Relaxed crystal structures

NdZnSbO (P4/nmm), relaxed in HSEsol:
{"group": "P4/nmm", "origin": 2, "cell": {"a": 4.135, "c": 9.447}, "sites": [["Nd", "2c", 0.25, 0.25, 0.383], ["Zn", "2a", 0.75, 0.25, 0], ["Sb", "2c", 0.25, 0.25, 0.8173], ["O", "2b", 0.75, 0.25, 0.5]]}

InAlSb2 (P-4m2), relaxed in HSEsol:
{"group": "P-4m2", "cell": {"a": 4.451, "c": 6.295}, "sites": [["In", "1a", 0, 0, 0], ["Al", "1c", 0.5, 0.5, 0.5], ["Sb", "2g", 0, 0.5, 0.266]]}

GaAl4Sb5 (Imm2), relaxed in HSEsol:
{"group": "Imm2", "cell": {"a": 4.329, "b": 21.642, "c": 6.122}, "sites": [["Ga", "2a", 0, 0, 0], ["Al", "4d", 0, 0.1996, 0.0007], ["Al", "4d", 0, 0.4004, 0.0001], ["Sb", "2b", 0, 0.5, 0.7475], ["Sb", "4d", 0, 0.0994, 0.7507], ["Sb", "4d", 0, 0.2999, 0.7512]]}

BaCdSbF (P4/nmm), relaxed in HSEsol:
{"group": "P4/nmm", "origin": 2, "cell": {"a": 4.556, "c": 9.656}, "sites": [["Ba", "2c", 0.25, 0.25, 0.3601], ["Cd", "2a", 0.75, 0.25, 0], ["Sb", "2c", 0.25, 0.25, 0.8137], ["F", "2b", 0.75, 0.25, 0.5]]}
